Relaxed structures from a DFT study of butanal adsorbed on 4H-SiC(0001), with one OH on each top Si atom

They can include metastable forms and reference structures, such as a clean host or a free molecule. Learned potentials proposed many of the starting structures, and made any amorphous part.

A slab (C52H32O13Si48), relaxed in r2SCAN+rVV10 with the first 36 atoms held:
145
Lattice="10.6518 0 0 -5.3259 9.2248 0 0 0 32" pbc="T T F"
H 0 0 5
H 5.326 0 5
H 2.663 1.538 5
H 7.989 1.538 5
H 0 3.075 5
H 5.326 3.075 5
H -2.663 4.613 5
H 2.663 4.613 5
H 0 6.15 5
H 5.326 6.15 5
H -2.663 7.688 5
H 2.663 7.688 5
C 0 0 6.098
C 5.326 0 6.098
C 2.663 1.537 6.098
C 7.989 1.537 6.098
C 0 3.075 6.098
C 5.326 3.075 6.098
C -2.663 4.612 6.098
C 2.663 4.612 6.098
C 0 6.15 6.098
C 5.326 6.15 6.098
C -2.663 7.687 6.098
C 2.663 7.687 6.098
Si 3.551 0 6.729
Si 8.877 0 6.729
Si 0.888 1.537 6.729
Si 6.213 1.537 6.729
Si -1.775 3.075 6.729
Si 3.551 3.075 6.729
Si 0.888 4.612 6.729
Si 6.213 4.612 6.729
Si -1.775 6.15 6.729
Si 3.551 6.15 6.729
Si -4.438 7.687 6.729
Si 0.888 7.687 6.729
C 3.551 0.001 8.616
C 8.877 0.001 8.617
C 0.887 1.536 8.617
C 6.214 1.536 8.617
C -1.775 3.076 8.617
C 3.55 3.076 8.616
C 0.887 4.611 8.617
C 6.214 4.612 8.617
C -1.775 6.151 8.617
C 3.551 6.151 8.616
C -4.438 7.687 8.617
C 0.888 7.685 8.617
Si -0.001 0 9.248
Si 2.663 1.539 9.245
Si 7.99 1.539 9.247
Si 0 3.073 9.248
Si 5.326 3.073 9.244
Si -2.662 4.614 9.246
Si 2.663 4.614 9.245
Si 0 6.147 9.247
Si 5.326 6.149 9.245
Si -2.662 7.69 9.245
Si 2.663 7.688 9.246
Si 0 9.223 9.246
C 2.664 1.541 11.127
C 7.991 1.541 11.131
C 0 3.07 11.133
C 5.325 3.07 11.126
C -2.662 4.617 11.13
C 2.663 4.617 11.128
C 0 6.144 11.132
C 5.325 6.147 11.127
C -2.662 7.693 11.127
C 2.663 7.691 11.129
C 0 9.219 11.128
C 5.325 9.223 11.133
Si 1.775 0.007 11.764
Si 7.101 0.005 11.764
Si 4.439 1.53 11.761
Si 9.764 1.534 11.775
Si 1.777 3.08 11.763
Si 7.1 3.08 11.761
Si -0.887 4.605 11.769
Si 4.439 4.606 11.76
Si -3.552 6.159 11.758
Si 1.775 6.156 11.766
Si -0.888 7.68 11.765
Si 4.438 7.682 11.765
C 1.784 3.091 13.648
C 7.104 3.09 13.649
C 4.445 4.597 13.65
C -3.547 6.171 13.646
C 1.781 0.019 13.655
C 7.106 0.015 13.652
C -0.882 1.526 13.676
C 4.446 1.52 13.651
C -0.884 4.594 13.665
C 1.779 6.166 13.659
C -0.883 7.669 13.658
C 4.443 7.673 13.657
Si -2.659 4.632 14.247
Si 2.678 1.559 14.261
Si 7.996 1.556 14.271
Si 0.021 3.061 14.284
Si 5.337 3.056 14.259
Si 2.678 4.63 14.262
Si 0.01 6.13 14.275
Si 5.337 6.132 14.256
Si -2.653 7.709 14.261
Si 2.674 7.707 14.266
Si -5.312 9.208 14.272
Si 0.013 9.205 14.262
O 2.783 1.638 15.91
O 8.036 1.622 15.918
O 0.253 3.031 15.909
O 5.421 2.974 15.914
O -2.608 4.729 15.894
O 2.811 4.713 15.909
O 5.436 6.042 15.91
O 0.123 6.068 15.923
O -2.565 7.787 15.913
O 2.78 7.789 15.914
O -5.192 9.12 15.918
O 0.107 9.132 15.913
H 7.25 5.17 16.242
H 1.989 2.037 16.306
H 7.199 1.955 16.279
H 4.613 2.594 16.296
H 1.998 5.023 16.338
H 4.627 5.668 16.299
H -3.356 8.191 16.308
H 1.978 8.15 16.324
H -0.691 8.754 16.314
H 4.646 8.805 16.341
H -0.64 5.67 16.369
H -0.461 3.028 16.567
H -2.186 6.243 17.997
O -1.117 3.77 18.241
H 6.547 4.534 18.26
H 6.124 7.037 18.336
H 7.958 2.548 18.488
C 8.375 3.576 18.529
C 7.408 4.637 18.938
C -2.697 6.055 18.944
C -3.792 7.094 19.143
H -3.38 8.105 19.147
H -1.934 6.143 19.723
H 7.003 4.348 19.919
H 6.332 6.947 20.088

A slab (C52H32O13Si48), relaxed in r2SCAN+rVV10 with the first 36 atoms held:
145
Lattice="10.6518 0 0 -5.3259 9.2248 0 0 0 32" pbc="T T F"
H 0 0 5
H 5.326 0 5
H 2.663 1.538 5
H 7.989 1.538 5
H 0 3.075 5
H 5.326 3.075 5
H -2.663 4.613 5
H 2.663 4.613 5
H 0 6.15 5
H 5.326 6.15 5
H -2.663 7.688 5
H 2.663 7.688 5
C 0 0 6.098
C 5.326 0 6.098
C 2.663 1.537 6.098
C 7.989 1.537 6.098
C 0 3.075 6.098
C 5.326 3.075 6.098
C -2.663 4.612 6.098
C 2.663 4.612 6.098
C 0 6.15 6.098
C 5.326 6.15 6.098
C -2.663 7.687 6.098
C 2.663 7.687 6.098
Si 3.551 0 6.729
Si 8.877 0 6.729
Si 0.888 1.537 6.729
Si 6.213 1.537 6.729
Si -1.775 3.075 6.729
Si 3.551 3.075 6.729
Si 0.888 4.612 6.729
Si 6.213 4.612 6.729
Si -1.775 6.15 6.729
Si 3.551 6.15 6.729
Si -4.438 7.687 6.729
Si 0.888 7.687 6.729
C 3.551 0.002 8.617
C 8.877 0.001 8.617
C 0.888 1.536 8.617
C 6.214 1.536 8.617
C -1.775 3.076 8.617
C 3.551 3.076 8.617
C 0.888 4.611 8.617
C 6.214 4.611 8.617
C -1.775 6.151 8.617
C 3.551 6.151 8.617
C -4.438 7.686 8.617
C 0.888 7.686 8.617
Si 2.663 1.539 9.246
Si 7.989 1.539 9.246
Si 0 3.073 9.246
Si 5.326 3.074 9.247
Si -2.663 4.614 9.245
Si 2.663 4.614 9.246
Si 0 6.148 9.246
Si 5.326 6.148 9.246
Si -2.663 7.689 9.245
Si 2.663 7.689 9.246
Si -5.326 9.223 9.246
Si 0 9.223 9.247
C 2.663 1.542 11.129
C 7.989 1.542 11.13
C 0 3.07 11.13
C 5.326 3.071 11.13
C -2.662 4.616 11.128
C 2.663 4.617 11.13
C 0 6.146 11.129
C 5.326 6.146 11.129
C -2.662 7.693 11.128
C 2.663 7.692 11.13
C 0.001 9.221 11.13
C 5.326 9.221 11.128
Si 1.775 0.007 11.763
Si 7.102 0.007 11.766
Si 4.438 1.532 11.766
Si 9.765 1.531 11.765
Si 1.776 3.082 11.765
Si 7.101 3.081 11.764
Si -0.887 4.606 11.763
Si 4.438 4.606 11.766
Si -3.549 6.156 11.76
Si 1.775 6.156 11.765
Si -0.887 7.681 11.764
Si 4.439 7.682 11.763
C -3.543 6.166 13.649
C 1.78 0.018 13.654
C 7.107 0.017 13.659
C 4.444 1.522 13.658
C 9.77 1.52 13.659
C 1.78 3.093 13.656
C 7.107 3.091 13.655
C -0.881 4.596 13.656
C 4.444 4.598 13.659
C 1.78 6.167 13.656
C -0.882 7.671 13.655
C 4.444 7.673 13.653
Si 2.675 1.559 14.265
Si 8.001 1.557 14.268
Si 0.012 3.056 14.265
Si 5.339 3.058 14.267
Si -2.651 4.632 14.256
Si 2.674 4.633 14.271
Si 0.012 6.131 14.264
Si 5.34 6.135 14.257
Si -2.651 7.708 14.26
Si 2.676 7.706 14.264
Si -5.314 9.205 14.27
Si 0.012 9.206 14.268
O 2.769 1.635 15.915
O 8.11 1.636 15.916
O 0.105 2.981 15.916
O 5.452 2.979 15.915
O -2.565 4.717 15.908
O 2.765 4.697 15.916
O 0.105 6.055 15.914
O 5.493 6.09 15.898
O -2.564 7.806 15.913
O 2.808 7.763 15.907
O -5.192 9.139 15.919
O 0.112 9.129 15.916
H 1.978 2.031 16.315
H 7.308 1.988 16.334
H -0.684 2.581 16.316
H 4.643 2.647 16.333
H 1.973 5.071 16.331
H 7.264 5.061 16.292
H -0.685 5.659 16.315
H -3.354 8.241 16.274
H -0.69 8.764 16.322
H 4.675 5.981 16.406
H 2.025 8.101 16.364
H 4.691 8.755 16.373
H 5.717 4.677 18.023
H -2.959 6.286 18.138
H 8.019 3.725 18.359
O 4.797 7.281 18.465
H -4.17 8.368 18.631
C 5.987 7.369 18.652
C 6.912 6.223 18.91
C 6.263 4.85 18.954
H 6.797 2.759 19.188
C 7.282 3.737 19.165
H 5.511 4.836 19.748
H -3.205 6.448 19.845
H 7.82 3.863 20.108

A slab (C52H32O13Si48), relaxed in r2SCAN+rVV10 with the first 36 atoms held:
145
Lattice="10.6518 0 0 -5.3259 9.2248 0 0 0 32" pbc="T T F"
H 0 0 5
H 5.326 0 5
H 2.663 1.538 5
H 7.989 1.538 5
H 0 3.075 5
H 5.326 3.075 5
H -2.663 4.613 5
H 2.663 4.613 5
H 0 6.15 5
H 5.326 6.15 5
H -2.663 7.688 5
H 2.663 7.688 5
C 0 0 6.098
C 5.326 0 6.098
C 2.663 1.537 6.098
C 7.989 1.537 6.098
C 0 3.075 6.098
C 5.326 3.075 6.098
C -2.663 4.612 6.098
C 2.663 4.612 6.098
C 0 6.15 6.098
C 5.326 6.15 6.098
C -2.663 7.687 6.098
C 2.663 7.687 6.098
Si 3.551 0 6.729
Si 8.877 0 6.729
Si 0.888 1.537 6.729
Si 6.213 1.537 6.729
Si -1.775 3.075 6.729
Si 3.551 3.075 6.729
Si 0.888 4.612 6.729
Si 6.213 4.612 6.729
Si -1.775 6.15 6.729
Si 3.551 6.15 6.729
Si -4.438 7.687 6.729
Si 0.888 7.687 6.729
C 3.551 0.001 8.617
C 8.877 0.001 8.616
C 0.887 1.538 8.618
C 6.213 1.535 8.616
C -1.775 3.076 8.618
C 3.551 3.076 8.616
C 0.887 4.611 8.617
C 6.215 4.611 8.617
C -1.775 6.151 8.617
C 3.551 6.151 8.616
C -4.438 7.686 8.617
C 0.887 7.685 8.617
Si 2.663 1.539 9.246
Si 7.989 1.538 9.245
Si -0.001 3.075 9.249
Si 5.326 3.073 9.245
Si -2.661 4.614 9.249
Si 2.663 4.613 9.244
Si -0.001 6.147 9.248
Si 5.327 6.148 9.245
Si -2.663 7.689 9.247
Si 2.663 7.689 9.245
Si -5.325 9.224 9.245
Si 0 9.222 9.246
C 2.663 1.542 11.129
C 7.989 1.54 11.127
C -0.001 3.073 11.135
C 5.326 3.07 11.126
C -2.661 4.617 11.134
C 2.664 4.615 11.126
C 0 6.144 11.133
C 5.327 6.145 11.127
C -2.662 7.691 11.131
C 2.663 7.692 11.126
C -0.001 9.219 11.13
C 5.327 9.221 11.127
Si 1.775 0.006 11.763
Si 7.1 0.005 11.764
Si 4.438 1.531 11.762
Si 9.764 1.531 11.762
Si 1.775 3.082 11.764
Si 7.101 3.079 11.761
Si -0.887 4.609 11.78
Si 4.439 4.605 11.76
Si -3.55 6.156 11.765
Si 1.777 6.155 11.761
Si -0.887 7.68 11.768
Si 4.438 7.682 11.758
C 7.105 3.087 13.648
C 1.784 6.164 13.644
C 4.443 7.673 13.646
C 1.78 0.018 13.656
C 7.105 0.014 13.658
C 4.443 1.523 13.652
C 9.769 1.521 13.653
C 1.781 3.093 13.657
C -0.882 4.603 13.686
C 4.445 4.595 13.65
C -3.546 6.167 13.656
C -0.883 7.673 13.661
Si 2.675 1.558 14.262
Si 8 1.555 14.259
Si 0.012 3.053 14.268
Si 5.338 3.056 14.26
Si -2.662 4.627 14.277
Si 2.677 4.634 14.26
Si 0.022 6.145 14.287
Si 5.334 6.133 14.254
Si -2.652 7.707 14.263
Si 2.677 7.703 14.258
Si -5.315 9.204 14.261
Si 0.01 9.21 14.268
O 2.782 1.635 15.912
O 8.101 1.637 15.912
O 0.104 2.925 15.919
O 5.428 2.982 15.912
O -2.657 4.664 15.923
O 2.767 4.721 15.911
O 0.258 6.132 15.91
O 5.421 6.066 15.904
O -2.537 7.782 15.91
O 2.804 7.786 15.906
O -5.228 9.124 15.912
O 0.104 9.157 15.918
H 1.981 2.005 16.318
H 7.303 2.026 16.305
H -0.674 2.464 16.276
H 4.631 2.591 16.305
H 7.19 5.073 16.284
H 1.99 5.171 16.286
H 4.62 5.695 16.307
H -3.335 8.125 16.34
H 1.991 8.101 16.329
H 4.631 8.72 16.301
H -0.713 8.842 16.336
H -0.436 6.264 16.592
H -0.543 4.306 17.72
O -1.222 6.141 18.177
H 6.82 6.196 18.231
C -1.234 4.934 18.313
H 5.912 4.699 18.467
H 8.081 3.371 18.681
C 6.392 5.535 18.985
C -2.128 4.197 19.255
H 5.615 6.091 19.511
C 7.463 5.038 19.948
H -1.46 3.702 19.976
H -2.705 5.89 20.433
H 7.005 4.44 20.739

A slab (C52H32O13Si48), relaxed in r2SCAN+rVV10 with the first 36 atoms held:
145
Lattice="10.6518 0 0 -5.3259 9.2248 0 0 0 32" pbc="T T F"
H 0 0 5
H 5.326 0 5
H 2.663 1.538 5
H 7.989 1.538 5
H 0 3.075 5
H 5.326 3.075 5
H -2.663 4.613 5
H 2.663 4.613 5
H 0 6.15 5
H 5.326 6.15 5
H -2.663 7.688 5
H 2.663 7.688 5
C 0 0 6.098
C 5.326 0 6.098
C 2.663 1.537 6.098
C 7.989 1.537 6.098
C 0 3.075 6.098
C 5.326 3.075 6.098
C -2.663 4.612 6.098
C 2.663 4.612 6.098
C 0 6.15 6.098
C 5.326 6.15 6.098
C -2.663 7.687 6.098
C 2.663 7.687 6.098
Si 3.551 0 6.729
Si 8.877 0 6.729
Si 0.888 1.537 6.729
Si 6.213 1.537 6.729
Si -1.775 3.075 6.729
Si 3.551 3.075 6.729
Si 0.888 4.612 6.729
Si 6.213 4.612 6.729
Si -1.775 6.15 6.729
Si 3.551 6.15 6.729
Si -4.438 7.687 6.729
Si 0.888 7.687 6.729
C 3.551 0.002 8.617
C 8.877 0.001 8.616
C 0.887 1.538 8.618
C 6.214 1.535 8.617
C -1.775 3.076 8.618
C 3.551 3.076 8.616
C 0.888 4.611 8.617
C 6.215 4.611 8.617
C -1.775 6.151 8.617
C 3.551 6.151 8.616
C -4.438 7.686 8.617
C 0.887 7.686 8.617
Si 2.663 1.54 9.246
Si 7.989 1.538 9.245
Si 0 3.075 9.249
Si 5.326 3.073 9.244
Si -2.661 4.614 9.248
Si 2.663 4.614 9.245
Si 0 6.148 9.248
Si 5.326 6.148 9.245
Si -2.662 7.689 9.247
Si 2.663 7.689 9.245
Si -5.325 9.224 9.245
Si 0 9.223 9.247
C 2.663 1.543 11.13
C 7.99 1.54 11.128
C -0.001 3.073 11.134
C 5.326 3.07 11.126
C -2.661 4.617 11.133
C 2.664 4.616 11.127
C 0 6.145 11.132
C 5.326 6.146 11.127
C -2.661 7.692 11.13
C 2.663 7.692 11.127
C -5.325 9.222 11.128
C 0 9.22 11.13
Si 1.776 0.007 11.764
Si 7.101 0.005 11.764
Si 4.438 1.531 11.763
Si 9.764 1.532 11.764
Si 1.775 3.082 11.766
Si 7.101 3.079 11.76
Si -0.887 4.609 11.777
Si 4.439 4.605 11.76
Si -3.551 6.157 11.762
Si 1.777 6.155 11.762
Si -0.886 7.68 11.768
Si 4.438 7.682 11.759
C 7.106 3.087 13.646
C 1.784 6.165 13.647
C 4.444 7.673 13.649
C 1.781 0.019 13.656
C 7.106 0.015 13.658
C 4.443 1.522 13.654
C 9.77 1.522 13.656
C 1.781 3.094 13.659
C -0.882 4.603 13.681
C 4.446 4.595 13.651
C -3.547 6.169 13.651
C -0.881 7.671 13.662
Si 2.675 1.558 14.264
Si 8.001 1.556 14.26
Si 0.012 3.057 14.272
Si 5.34 3.056 14.261
Si -2.661 4.629 14.264
Si 2.678 4.634 14.262
Si 0.021 6.14 14.288
Si 5.335 6.133 14.253
Si -2.651 7.707 14.262
Si 2.677 7.704 14.26
Si -5.314 9.206 14.263
Si 0.011 9.208 14.269
O 2.781 1.636 15.914
O 8.1 1.641 15.912
O 0.105 2.952 15.922
O 5.428 2.978 15.914
O -2.664 4.681 15.909
O 2.779 4.718 15.912
O 0.261 6.117 15.912
O 5.425 6.059 15.906
O -2.536 7.781 15.907
O 2.806 7.785 15.908
O -5.223 9.125 15.913
O 0.106 9.152 15.919
H 7.184 5.112 16.246
H 1.984 2.012 16.322
H 7.29 2.002 16.306
H -0.682 2.525 16.298
H 4.631 2.581 16.303
H 1.993 5.14 16.299
H 4.619 5.692 16.306
H -3.325 8.141 16.34
H 1.989 8.085 16.334
H 4.631 8.738 16.307
H -0.701 8.812 16.336
H -0.441 6.129 16.59
H 6.713 6.288 18.14
H -0.962 4.102 18.191
O -1.299 6.086 18.208
H 7.291 3.763 18.311
C -1.647 4.944 18.418
H 4.935 4.548 18.493
C 7.668 4.562 18.964
C 6.673 5.707 19.065
C 5.253 5.212 19.302
H 4.546 6.043 19.348
H 7.833 4.07 19.933
H -3.67 6.391 19.86
H 5.173 4.652 20.237
